Relaxed structures from a DFT study of an N vacancy near the interface of Si3N4 on the polar faces of Al0.25Ga0.75N

They can include metastable forms and reference structures, such as a clean host or a free molecule. Learned potentials proposed many of the starting structures, and made any amorphous part.

A reaction's end (Al20Ga55H23N145Si50, charge +1), relaxed in r2SCAN:
293
Lattice="11.4786 0 0 -0.4415 11.4701 0 -0.3003 -0.2072 23.7841" pbc="T T T"
H 7.274 10.319 0.018
N 10.195 1.199 0.475
N 0.04 6.631 0.543
N 9.174 4.408 0.681
N 6.99 1.981 0.783
N 3.832 2.714 0.837
N 0.748 3.521 0.841
N 6.09 5.028 0.769
N 2.123 8.898 0.841
N 10.561 9.68 0.821
N 4.306 11.078 0.775
N 1.635 0.416 0.948
N 3.099 5.805 0.949
N 8.303 7.371 0.919
N 5.243 8.042 0.911
N 7.468 10.422 1.004
Ga 8.741 2.498 1.24
Ga 10.139 7.858 1.332
Al 9.248 10.968 1.311
Ga 6.536 0.278 1.421
Ga 3.359 0.893 1.435
Al 0.403 1.678 1.354
Ga 5.688 3.189 1.396
Ga 10.951 4.872 1.401
Ga 7.835 5.573 1.445
Al 4.762 6.269 1.449
Ga 1.789 7.049 1.374
Al 0.838 10.188 1.412
Ga 2.577 4.096 1.457
Ga 6.986 8.633 1.541
Ga 3.9 9.33 1.493
N 9.226 10.938 3.233
N 0.355 1.756 3.273
N 8.789 2.517 3.253
N 10.963 4.847 3.315
N 10.101 7.844 3.296
N 0.857 10.076 3.326
N 6.526 0.207 3.371
N 3.489 0.955 3.383
N 5.661 3.322 3.356
N 2.574 4.056 3.407
N 7.825 5.549 3.371
N 4.822 6.329 3.373
N 1.732 7.113 3.374
N 3.894 9.321 3.421
N 6.947 8.614 3.453
Ga 1.682 0.446 3.914
Ga 10.095 1.243 3.939
Ga 6.996 2.015 3.926
Ga 9.201 4.287 3.95
Al 3.039 5.83 3.92
Ga 10.544 9.65 3.929
Ga 3.902 2.754 3.983
Ga 0.802 3.518 3.964
Al 6.085 5.057 3.969
Ga -0.035 6.611 3.991
Ga 8.331 7.344 3.976
Al 5.213 8.079 4.009
Al 2.134 8.857 3.994
Ga 7.454 10.437 3.964
Ga 4.342 11.145 4.029
N 1.691 0.461 5.893
N 10.094 1.229 5.897
N 6.986 1.961 5.903
N 3.894 2.751 5.929
N 0.771 3.545 5.924
N 9.253 4.302 5.906
N 6.104 5.043 5.858
N 2.994 5.846 5.852
N 8.334 7.363 5.921
N 5.186 8.131 5.892
N 2.159 8.853 5.901
N 10.532 9.653 5.889
N 7.42 10.46 5.922
N -0.034 6.562 5.95
N 4.366 11.132 5.985
Al 6.543 0.218 6.526
Ga 8.759 2.501 6.508
Ga 5.667 3.26 6.529
Ga 2.569 4.05 6.514
Al 10.983 4.805 6.522
Ga 7.87 5.556 6.489
Ga 4.772 6.319 6.508
Al 1.719 7.097 6.492
Ga 10.112 7.875 6.531
Ga 6.969 8.65 6.492
Al 3.888 9.37 6.517
Ga 0.83 10.148 6.544
Ga 9.206 10.921 6.538
Ga 3.451 0.965 6.558
Ga 0.382 1.738 6.554
N 6.532 0.222 8.435
N 10.996 4.799 8.429
N 7.824 5.554 8.433
N 1.722 7.096 8.393
N 6.931 8.635 8.444
N 3.911 9.335 8.41
N 3.417 1.002 8.527
N 0.414 1.699 8.533
N 8.757 2.508 8.457
N 5.63 3.286 8.494
N 2.612 4.003 8.479
N 4.826 6.314 8.472
N 10.103 7.913 8.496
N 0.842 10.194 8.53
N 9.207 10.921 8.502
Ga 9.201 4.314 9.019
Al 6.103 5.033 9.046
Ga -0.034 6.604 9.029
Ga 8.29 7.365 8.978
Al 5.205 8.091 9.014
Ga 10.084 1.245 9.112
Ga 6.98 2.003 9.091
Al 3.898 2.755 9.097
Ga 0.848 3.513 9.123
Ga 3.025 5.806 9.079
Ga 2.151 8.861 9.112
Ga 7.418 10.416 9.079
Ga 4.305 11.138 9.06
Al 1.717 0.457 9.17
Ga 10.557 9.71 9.17
N 9.208 4.329 10.949
N 8.309 7.4 10.901
N 5.179 8.083 10.9
N 3.904 2.761 11
N 6.137 5.007 10.952
N 2.968 5.827 11.025
N -0.025 6.666 10.999
N 7.418 10.419 11.046
N 4.257 11.053 11.005
N 1.68 0.448 11.104
N 10.062 1.306 11.062
N 7.043 1.99 11.068
N 0.823 3.492 11.126
N 2.172 8.806 11.086
N 10.546 9.754 11.258
Ga 10.984 4.856 11.518
Ga 7.873 5.628 11.547
Ga 10.057 7.919 11.456
Ga 6.928 8.617 11.541
Ga 6.455 0.18 11.592
Al 8.784 2.599 11.585
Ga 5.668 3.23 11.629
Ga 4.78 6.27 11.556
Al 3.919 9.276 11.602
Ga 3.474 0.971 11.711
Al 0.349 1.708 11.657
Al 1.713 7.067 11.685
Ga 2.608 4.047 11.782
Ga 9.103 11.049 11.768
Ga 0.95 10.116 11.88
H 0.214 1.521 13.235
H 9.158 8.452 13.155
H 3.72 1.126 13.295
N 6.078 0.022 13.423
N 8.928 3.017 13.392
N 8.26 5.926 13.433
N 6.799 8.317 13.424
N 10.885 5.186 13.458
N 4.992 6.094 13.46
N 1.617 7.045 13.577
H 10.681 7.742 13.605
N 4.033 8.725 13.568
N 5.565 3.146 13.718
N 2.943 4.237 13.659
N 9.006 0.037 13.794
N 1.513 9.771 13.825
H 6.538 3.382 13.943
H 0.028 4.457 13.862
Si 9.209 4.635 13.941
Si 8.229 7.56 13.935
H 4.291 9.654 13.946
Si 5.392 7.614 14.065
Si 4.538 4.637 14.214
Si 0.063 6.707 14.185
H 0.449 2.621 14.318
Si 2.426 8.351 14.339
Si 5.57 1.351 14.446
H 9.307 11.027 14.354
Si 6.943 11.221 14.487
Si 8.815 1.771 14.563
N 0.553 3.367 15.02
N 7.239 1.419 15.136
Si 2.179 3.87 15.132
Si 0.883 10.594 15.115
N 1.52 0.796 15.369
N 10.657 10.644 15.528
N 9.224 4.369 15.601
N 8.518 7.941 15.622
N 3.379 2.72 15.713
N 4.648 0.451 15.774
N 10.076 1.846 15.763
N 5.695 7.661 15.765
N 6.589 10.197 15.78
N 4.708 4.825 15.942
N -0.33 6.763 15.881
Si 10.613 3.457 16.037
N 2.821 8.051 16.029
Si -0.116 0.81 16.129
Si 3.015 1.163 16.154
H 9.087 5.146 16.235
N 1.954 5.236 16.25
Si 7.048 8.616 16.278
Si 9.831 7.589 16.713
Si 4.541 3.337 16.848
Si 4.385 7.931 16.782
N 1.282 10.021 16.753
Si 5.267 10.869 16.789
H 6.43 2.067 16.93
Si 0.518 5.716 17.047
Si 3.452 5.39 17.056
Si -0.369 10.206 17.156
N 4.252 9.58 17.406
N 11.073 4.192 17.483
Si 2.51 9.169 17.465
N 5.7 2.361 17.585
H 6.811 6.039 17.67
N 2.579 1.351 17.795
N 10.305 8.909 17.776
N -0.156 0.323 17.853
N 9.395 6.439 17.9
N 6.859 0.122 18.032
N 4.064 6.691 17.961
N 7.104 8.764 17.99
N 3.492 4 18.055
H 2.025 0.617 18.208
H 8.726 2.133 18.535
N 0.612 6.736 18.454
Si 7.928 5.99 18.627
Si 7.379 10.36 18.731
Si 2.668 2.731 18.801
Si 10.055 3.874 18.925
Si 5.921 1.277 19.018
N 9.633 2.198 18.99
N 8.354 4.431 19.186
Si 10.56 6.505 19.211
N 2.107 8.844 19.193
Si 10.36 0.681 19.284
N 8.985 10.662 19.353
Si 10.112 9.286 19.488
Si 6.505 8.122 19.564
Si 4.276 6.273 19.687
N 4.982 -0.062 19.811
N 1.293 3.027 19.827
Si 1.605 7.266 19.812
N 10.922 4.977 19.933
N 3.811 2.301 19.982
N 5.425 4.901 20.02
N 2.566 5.858 20.138
N 7.503 6.857 20.082
N 4.898 7.922 20.122
N 6.405 2.48 20.233
N 9.898 7.761 20.156
N 6.643 9.749 20.163
Si 7.109 4.054 20.294
N 2.141 0.317 20.367
N -0.029 9.885 20.44
Si 1.718 10.062 20.438
Si 1.121 4.652 20.477
Si 4.896 3.367 20.617
Si 3.775 0.74 20.654
Si 4.784 9.736 20.656
Si 1.125 1.593 20.915
N 10.987 0.93 20.999
H -0.394 10.695 20.959
Si 8.695 7.366 21.317
N 0.703 7.372 21.424
H 0.159 8.234 21.379
N 3.14 9.877 21.528
Si 7.263 10.089 21.767
N 8.368 0.278 22.009
N 7.348 4.328 22.033
N 0.77 4.829 22.188
N 9.546 6.029 22.216
N 8.208 8.74 22.166
H 7.561 0.823 22.336
N 4.072 0.941 22.333
N 4.509 3.647 22.271
N 5.534 10.146 22.257
Si 9.804 1.254 22.376
N 1.666 2.295 22.399
N 10.106 3.034 22.378
H 5.467 6.143 22.395
Si -0.165 6.243 22.507
Si 8.957 4.405 22.69
Si 5.764 4.753 22.799
Si 4.053 10.826 22.811
Si 3.423 2.412 22.9
Si 0.368 3.348 22.901
H 1.898 8.671 23.603
H 10.209 9.449 23.581
H 7.948 7.321 23.692
H 4.973 7.893 23.674

A reaction's end (Al20Ga55H23N145Si50, charge +1), relaxed in r2SCAN:
293
Lattice="11.4786 0 0 -0.4415 11.4701 0 -0.3003 -0.2072 23.7841" pbc="T T T"
H 7.285 10.31 0.014
N 10.2 1.202 0.473
N 0.044 6.633 0.536
N 9.177 4.41 0.678
N 6.995 1.979 0.783
N 3.837 2.715 0.834
N 0.753 3.523 0.837
N 6.095 5.027 0.769
N 2.129 8.897 0.839
N 10.565 9.68 0.819
N 4.309 11.078 0.77
N 1.639 0.416 0.943
N 3.105 5.804 0.946
N 8.307 7.37 0.917
N 5.247 8.041 0.911
N 7.473 10.42 1
Ga 8.745 2.498 1.241
Ga 10.143 7.857 1.33
Al 9.253 10.967 1.311
Ga 6.542 0.275 1.42
Ga 3.363 0.892 1.433
Al 0.408 1.678 1.352
Ga 5.693 3.188 1.397
Ga 10.954 4.872 1.398
Ga 7.839 5.572 1.447
Ga 1.794 7.048 1.372
Al 0.842 10.187 1.41
Ga 2.583 4.096 1.456
Al 4.766 6.268 1.451
Ga 6.99 8.631 1.542
Ga 3.905 9.33 1.493
N 9.23 10.932 3.232
N 0.36 1.75 3.271
N 8.794 2.51 3.254
N 10.966 4.841 3.312
N 10.105 7.838 3.293
N 0.862 10.071 3.323
N 6.531 0.2 3.37
N 3.493 0.948 3.381
N 5.665 3.316 3.357
N 2.578 4.051 3.405
N 7.828 5.543 3.371
N 4.827 6.324 3.375
N 1.737 7.108 3.372
N 3.899 9.315 3.421
N 6.952 8.609 3.452
Ga 1.686 0.439 3.916
Ga 10.1 1.235 3.94
Ga 7 2.007 3.926
Al 3.043 5.824 3.922
Ga 10.549 9.644 3.928
Ga 3.905 2.747 3.983
Ga 0.806 3.513 3.962
Ga 9.205 4.281 3.951
Al 6.09 5.051 3.973
Ga -0.031 6.604 3.99
Ga 8.335 7.338 3.977
Al 5.219 8.074 4.013
Al 2.138 8.851 3.996
Ga 7.459 10.429 3.969
Ga 4.347 11.138 4.03
N 1.694 0.447 5.895
N 10.098 1.214 5.898
N 6.989 1.948 5.902
N 3.896 2.74 5.928
N 0.775 3.534 5.922
N 9.254 4.291 5.907
N 6.109 5.034 5.862
N 2.998 5.837 5.852
N -0.03 6.549 5.946
N 8.338 7.351 5.918
N 5.195 8.123 5.897
N 2.163 8.844 5.903
N 10.536 9.64 5.885
N 7.426 10.445 5.928
N 4.371 11.121 5.985
Al 6.549 0.204 6.528
Ga 8.762 2.487 6.507
Ga 5.67 3.248 6.527
Ga 2.571 4.041 6.514
Al 10.985 4.793 6.522
Ga 7.875 5.55 6.498
Ga 4.775 6.311 6.51
Al 1.72 7.086 6.493
Ga 10.115 7.863 6.531
Ga 6.981 8.634 6.507
Al 3.893 9.358 6.52
Ga 9.216 10.902 6.549
Ga 3.454 0.953 6.557
Ga 0.387 1.727 6.552
Ga 0.828 10.134 6.552
N 6.537 0.203 8.437
N 10.995 4.78 8.427
N 7.829 5.545 8.444
N 1.72 7.083 8.391
N 3.92 9.319 8.415
N 3.418 0.986 8.526
N 0.418 1.685 8.529
N 8.759 2.485 8.454
N 5.631 3.271 8.49
N 2.613 3.993 8.48
N 4.827 6.304 8.474
N 10.108 7.892 8.482
N 6.952 8.611 8.463
N 0.834 10.173 8.539
N 9.22 10.892 8.514
Ga 9.2 4.292 9.015
Al 6.102 5.019 9.039
Ga -0.044 6.592 9.033
Ga 8.326 7.349 9.022
Al 5.22 8.078 9.02
Ga 10.091 1.221 9.105
Ga 6.98 1.987 9.085
Al 3.897 2.741 9.094
Ga 0.848 3.498 9.12
Ga 3.023 5.799 9.078
Ga 2.153 8.848 9.108
Ga 7.427 10.401 9.083
Ga 4.308 11.125 9.06
Al 1.715 0.437 9.167
Ga 10.554 9.655 9.215
N 9.194 4.293 10.946
N 6.121 4.989 10.939
N 5.207 8.077 10.91
N 3.897 2.749 10.997
N 2.967 5.826 11.029
N -0.022 6.619 10.977
N 8.356 7.364 10.955
N 4.259 11.041 11.006
N 1.679 0.432 11.099
N 10.071 1.282 11.056
N 7.037 1.972 11.061
N 0.825 3.471 11.127
N 2.176 8.795 11.083
N 7.425 10.405 11.055
N 10.54 9.688 11.285
Ga 10.973 4.823 11.498
Ga 7.853 5.588 11.541
Ga 4.781 6.265 11.546
Ga 6.974 8.591 11.537
Ga 6.456 0.166 11.591
Al 8.78 2.56 11.575
Ga 5.662 3.216 11.621
Al 3.926 9.262 11.593
Ga 3.471 0.957 11.708
Al 0.353 1.689 11.656
Al 1.685 7.057 11.655
Ga 10.097 7.822 11.726
Ga 2.607 4.043 11.774
Ga 9.121 11.025 11.755
Ga 0.942 10.104 11.874
H 0.221 1.505 13.236
H 3.71 1.129 13.292
N 6.077 0.044 13.424
N 8.924 2.962 13.38
N 10.789 5.18 13.431
N 5.007 6.117 13.447
N 6.962 8.28 13.428
N 8.087 5.762 13.475
N 1.416 7.141 13.539
H 9.682 9.372 13.511
N 2.943 4.29 13.648
N 4.052 8.709 13.552
N 5.556 3.159 13.712
N 8.981 0.097 13.807
N 1.543 9.819 13.83
H 6.53 3.397 13.932
H -0.026 4.508 13.883
Si 9.154 4.557 13.93
H 4.262 9.645 13.94
Si 8.32 7.372 13.977
Si 5.467 7.627 14.038
Si -0.172 6.774 14.075
Si 4.546 4.665 14.205
H 9.931 9.596 14.176
H 0.44 2.651 14.289
Si 2.389 8.359 14.327
Si 5.563 1.371 14.448
H 9.284 11.109 14.357
Si 6.933 11.249 14.492
Si 8.802 1.771 14.588
N 0.542 3.407 14.982
Si 2.171 3.905 15.111
Si 0.913 10.63 15.128
N 7.22 1.439 15.163
N 1.521 0.832 15.38
N 9.204 4.337 15.595
N 8.515 7.917 15.633
N 10.686 10.668 15.561
N 3.371 2.75 15.701
N 5.709 7.671 15.744
N 4.641 0.469 15.773
N 10.084 1.854 15.776
N -0.392 6.82 15.816
N 6.588 10.207 15.77
N 4.704 4.851 15.935
Si 10.616 3.468 16.028
N 2.819 8.056 16.003
Si -0.105 0.83 16.152
Si 3.019 1.194 16.153
H 9.04 5.124 16.21
N 1.945 5.27 16.225
Si 7.051 8.628 16.263
Si 9.818 7.613 16.732
Si 4.388 7.937 16.747
Si 4.536 3.362 16.839
N 1.31 10.049 16.762
Si 5.266 10.882 16.78
H 6.419 2.086 16.919
Si 3.438 5.41 17.044
Si 0.502 5.762 16.993
Si -0.338 10.225 17.18
N 4.26 9.58 17.384
N 11.076 4.23 17.457
Si 2.526 9.174 17.462
N 5.692 2.381 17.578
H 6.815 6.051 17.667
N 2.591 1.374 17.794
N 10.31 8.933 17.782
N -0.133 0.342 17.874
N 9.397 6.453 17.905
N 4.058 6.712 17.942
N 6.856 0.136 18.022
N 3.482 4.022 18.045
N 7.114 8.78 17.978
H 2.052 0.632 18.213
N 0.604 6.767 18.414
H 8.733 2.156 18.544
Si 7.929 6.002 18.628
Si 7.381 10.377 18.723
Si 2.669 2.752 18.798
Si 10.065 3.898 18.908
Si 5.917 1.293 19.006
N 9.65 2.221 18.978
N 8.36 4.444 19.183
Si 10.567 6.526 19.203
N 2.111 8.856 19.186
Si 10.366 0.701 19.29
N 8.984 10.685 19.351
Si 10.109 9.306 19.494
Si 6.508 8.137 19.553
Si 4.278 6.287 19.67
N 4.98 -0.049 19.799
N 1.291 3.039 19.822
Si 1.604 7.278 19.788
N 10.934 4.998 19.918
N 3.812 2.319 19.979
N 5.425 4.915 20.01
N 2.562 5.87 20.115
N 7.503 6.871 20.078
N 4.9 7.935 20.106
N 6.406 2.493 20.223
N 9.898 7.777 20.152
N 6.645 9.763 20.154
Si 7.114 4.063 20.289
N 2.145 0.328 20.361
N -0.025 9.897 20.44
Si 1.723 10.073 20.435
Si 1.125 4.665 20.47
Si 3.778 0.755 20.648
Si 4.899 3.383 20.613
Si 4.786 9.747 20.647
Si 1.13 1.605 20.911
N 10.991 0.941 21.001
H -0.385 10.711 20.959
Si 8.697 7.377 21.313
N 0.702 7.375 21.402
H 0.161 8.24 21.364
N 3.143 9.884 21.522
Si 7.264 10.102 21.76
N 8.37 0.29 22.006
N 7.351 4.335 22.028
N 0.773 4.837 22.179
N 9.549 6.037 22.208
N 8.21 8.754 22.159
N 5.536 10.156 22.247
H 7.565 0.833 22.341
N 4.078 0.948 22.326
N 4.514 3.656 22.268
Si 9.808 1.262 22.379
N 1.673 2.305 22.394
N 10.111 3.043 22.375
H 5.475 6.148 22.396
Si -0.162 6.249 22.499
Si 8.96 4.411 22.687
Si 5.769 4.758 22.801
Si 4.056 10.833 22.806
Si 3.429 2.419 22.898
Si 0.374 3.356 22.898
H 1.904 8.671 23.601
H 10.214 9.45 23.578
H 7.949 7.315 23.69
H 4.977 7.889 23.674

A reaction's end (Al20Ga55H23N145Si50, charge +1), relaxed in r2SCAN:
293
Lattice="11.4786 0 0 -0.4415 11.4701 0 -0.3003 -0.2072 23.7841" pbc="T T T"
H 7.277 10.321 0.014
N 10.197 1.2 0.472
N 0.041 6.631 0.54
N 9.176 4.409 0.678
N 6.992 1.981 0.78
N 3.833 2.715 0.833
N 0.75 3.522 0.838
N 6.092 5.028 0.765
N 2.125 8.899 0.838
N 10.563 9.681 0.818
N 4.307 11.078 0.772
N 1.636 0.417 0.945
N 3.101 5.805 0.946
N 8.305 7.372 0.916
N 5.244 8.043 0.907
N 7.47 10.423 1
Ga 8.742 2.499 1.237
Ga 10.14 7.859 1.329
Al 9.25 10.969 1.308
Ga 6.538 0.279 1.417
Ga 3.361 0.893 1.431
Al 0.405 1.679 1.351
Ga 5.69 3.189 1.392
Ga 10.952 4.873 1.397
Ga 7.837 5.573 1.442
Al 4.764 6.27 1.445
Ga 1.791 7.05 1.37
Al 0.839 10.188 1.409
Ga 2.579 4.097 1.453
Ga 6.987 8.633 1.538
Ga 3.902 9.331 1.49
N 9.228 10.939 3.23
N 0.357 1.756 3.269
N 8.791 2.517 3.25
N 10.965 4.848 3.312
N 10.102 7.844 3.292
N 0.859 10.077 3.323
N 6.528 0.208 3.367
N 3.491 0.955 3.38
N 5.662 3.322 3.352
N 2.575 4.057 3.403
N 7.826 5.549 3.368
N 4.824 6.33 3.369
N 1.734 7.114 3.371
N 6.948 8.615 3.449
N 3.895 9.322 3.417
Ga 1.684 0.447 3.91
Ga 10.097 1.244 3.936
Ga 6.998 2.016 3.923
Ga 9.203 4.288 3.946
Al 3.041 5.83 3.917
Ga 10.546 9.651 3.925
Ga 3.903 2.754 3.98
Ga 0.804 3.519 3.96
Al 6.087 5.057 3.966
Ga -0.033 6.611 3.988
Ga 8.332 7.345 3.972
Al 5.215 8.08 4.006
Al 2.135 8.857 3.991
Ga 7.455 10.437 3.961
Ga 4.344 11.145 4.026
N 2.996 5.846 5.848
N 1.692 0.462 5.89
N 10.096 1.23 5.893
N 6.988 1.962 5.899
N 3.896 2.751 5.926
N 0.773 3.546 5.921
N 9.254 4.303 5.903
N 6.106 5.044 5.854
N -0.032 6.563 5.947
N 8.335 7.364 5.918
N 5.188 8.132 5.889
N 2.16 8.854 5.898
N 10.534 9.654 5.886
N 7.421 10.461 5.918
N 4.368 11.132 5.981
Al 6.545 0.219 6.523
Ga 8.761 2.502 6.505
Ga 5.669 3.26 6.526
Ga 2.57 4.051 6.511
Al 10.984 4.805 6.519
Ga 7.871 5.556 6.485
Ga 4.773 6.32 6.505
Al 1.72 7.097 6.489
Ga 10.114 7.876 6.528
Ga 6.97 8.651 6.489
Al 3.89 9.371 6.513
Ga 0.831 10.149 6.54
Ga 9.208 10.921 6.535
Ga 3.452 0.966 6.554
Ga 0.384 1.739 6.551
N 6.534 0.223 8.432
N 10.998 4.8 8.426
N 7.826 5.555 8.429
N 1.724 7.097 8.389
N 6.932 8.636 8.44
N 3.913 9.335 8.406
N 3.419 1.002 8.523
N 0.416 1.7 8.53
N 8.758 2.509 8.453
N 5.632 3.287 8.491
N 2.613 4.004 8.476
N 4.828 6.314 8.468
N 10.104 7.914 8.492
N 0.843 10.194 8.527
N 9.208 10.922 8.499
Ga 9.203 4.315 9.015
Al 6.105 5.033 9.043
Ga -0.033 6.605 9.026
Ga 8.292 7.366 8.974
Al 5.207 8.091 9.01
Ga 10.086 1.246 9.108
Ga 6.982 2.004 9.087
Al 3.9 2.756 9.094
Ga 0.849 3.513 9.12
Ga 3.026 5.807 9.076
Ga 2.153 8.861 9.108
Ga 7.42 10.417 9.075
Ga 4.307 11.139 9.056
Al 1.718 0.457 9.167
Ga 10.558 9.711 9.167
N 9.21 4.33 10.946
N 6.139 5.008 10.948
N 8.311 7.4 10.898
N 5.181 8.084 10.896
N 3.905 2.762 10.996
N 2.97 5.827 11.022
N -0.023 6.667 10.996
N 7.42 10.419 11.042
N 4.259 11.053 11.002
N 1.682 0.449 11.101
N 10.064 1.306 11.059
N 7.045 1.99 11.065
N 0.825 3.493 11.123
N 2.174 8.807 11.083
N 10.547 9.755 11.255
Ga 10.986 4.857 11.515
Ga 7.875 5.628 11.543
Ga 10.059 7.92 11.454
Ga 6.93 8.618 11.537
Ga 6.457 0.181 11.588
Al 8.786 2.6 11.582
Ga 5.67 3.231 11.626
Ga 4.782 6.271 11.553
Al 3.92 9.277 11.598
Ga 3.476 0.972 11.707
Al 0.351 1.708 11.653
Al 1.715 7.068 11.682
Ga 2.61 4.048 11.779
Ga 9.104 11.05 11.765
Ga 0.951 10.116 11.877
H 0.217 1.521 13.232
H 9.16 8.453 13.152
H 3.723 1.127 13.291
N 6.08 0.023 13.419
N 8.93 3.018 13.389
N 8.261 5.926 13.429
N 6.801 8.318 13.42
N 10.886 5.187 13.454
N 4.993 6.094 13.456
N 1.62 7.045 13.573
H 10.685 7.745 13.602
N 4.035 8.725 13.565
N 5.566 3.147 13.714
N 2.944 4.238 13.656
N 9.008 0.037 13.791
N 1.514 9.771 13.822
H 6.54 3.382 13.94
H 0.028 4.457 13.861
Si 9.21 4.636 13.938
Si 8.23 7.561 13.932
H 4.293 9.654 13.942
Si 5.393 7.615 14.062
Si 4.54 4.638 14.21
Si 0.065 6.707 14.182
H 0.45 2.621 14.313
Si 2.427 8.351 14.336
Si 5.571 1.352 14.443
H 9.309 11.027 14.351
Si 6.944 11.221 14.483
Si 8.817 1.771 14.56
N 0.554 3.368 15.015
N 7.241 1.419 15.133
Si 2.181 3.87 15.128
Si 0.884 10.594 15.111
N 1.521 0.797 15.366
N 10.658 10.645 15.525
N 9.226 4.369 15.597
N 8.519 7.941 15.619
N 3.38 2.72 15.71
N 4.65 0.452 15.77
N 10.078 1.846 15.761
N 5.696 7.661 15.762
N 6.59 10.198 15.777
N 4.709 4.825 15.939
N -0.329 6.764 15.877
Si 10.614 3.458 16.033
N 2.822 8.051 16.025
Si -0.115 0.81 16.126
Si 3.016 1.163 16.15
H 9.087 5.146 16.232
N 1.955 5.236 16.246
Si 7.049 8.616 16.274
Si 9.832 7.588 16.71
N 1.283 10.021 16.749
Si 4.542 3.337 16.845
Si 4.386 7.932 16.778
Si 5.269 10.869 16.785
H 6.431 2.067 16.927
Si 0.519 5.716 17.044
Si 3.453 5.39 17.053
Si -0.368 10.206 17.152
N 4.253 9.58 17.402
N 11.075 4.193 17.479
Si 2.511 9.169 17.461
N 5.701 2.361 17.582
H 6.813 6.039 17.666
N -0.155 0.323 17.85
N 2.581 1.351 17.791
N 10.306 8.909 17.773
N 9.397 6.439 17.896
N 6.86 0.123 18.028
N 4.065 6.692 17.957
N 7.105 8.764 17.987
N 3.493 4 18.052
H 2.026 0.617 18.205
H 8.73 2.132 18.525
N 0.613 6.736 18.45
Si 7.929 5.99 18.623
Si 7.38 10.36 18.728
Si 2.669 2.732 18.797
Si 10.057 3.874 18.921
Si 5.922 1.277 19.014
N 9.634 2.198 18.986
N 8.356 4.431 19.182
Si 10.561 6.505 19.207
N 2.108 8.844 19.19
Si 10.361 0.681 19.28
N 8.986 10.662 19.35
Si 10.113 9.286 19.485
Si 6.506 8.122 19.561
Si 4.277 6.273 19.683
N 4.983 -0.062 19.808
N 1.294 3.027 19.824
Si 1.606 7.266 19.809
N 10.923 4.977 19.93
N 3.813 2.301 19.979
N 5.426 4.901 20.017
N 2.567 5.858 20.135
N 7.504 6.857 20.078
N 4.899 7.922 20.118
N 6.406 2.48 20.229
N 9.899 7.76 20.152
N 6.644 9.75 20.16
Si 7.11 4.054 20.29
N 2.142 0.317 20.363
N -0.028 9.885 20.437
Si 1.719 10.062 20.435
Si 1.122 4.652 20.474
Si 4.897 3.368 20.613
Si 3.776 0.74 20.651
Si 4.785 9.735 20.652
Si 1.127 1.594 20.911
N 10.988 0.93 20.996
H -0.392 10.696 20.955
Si 8.696 7.366 21.313
N 0.704 7.372 21.421
H 0.16 8.234 21.376
N 3.141 9.877 21.525
Si 7.264 10.089 21.764
N 8.37 0.277 22.006
N 7.35 4.328 22.029
N 0.771 4.829 22.184
N 9.548 6.029 22.212
N 8.209 8.74 22.163
H 7.563 0.823 22.333
N 4.074 0.941 22.329
N 4.51 3.647 22.268
N 5.535 10.146 22.253
Si 9.806 1.254 22.373
N 1.667 2.295 22.396
N 10.107 3.034 22.374
H 5.471 6.143 22.391
Si -0.163 6.243 22.504
Si 8.958 4.404 22.687
Si 5.765 4.753 22.796
Si 4.054 10.827 22.807
Si 3.424 2.413 22.897
Si 0.369 3.349 22.898
H 1.899 8.671 23.6
H 10.212 9.45 23.577
H 7.949 7.322 23.689
H 4.974 7.894 23.67
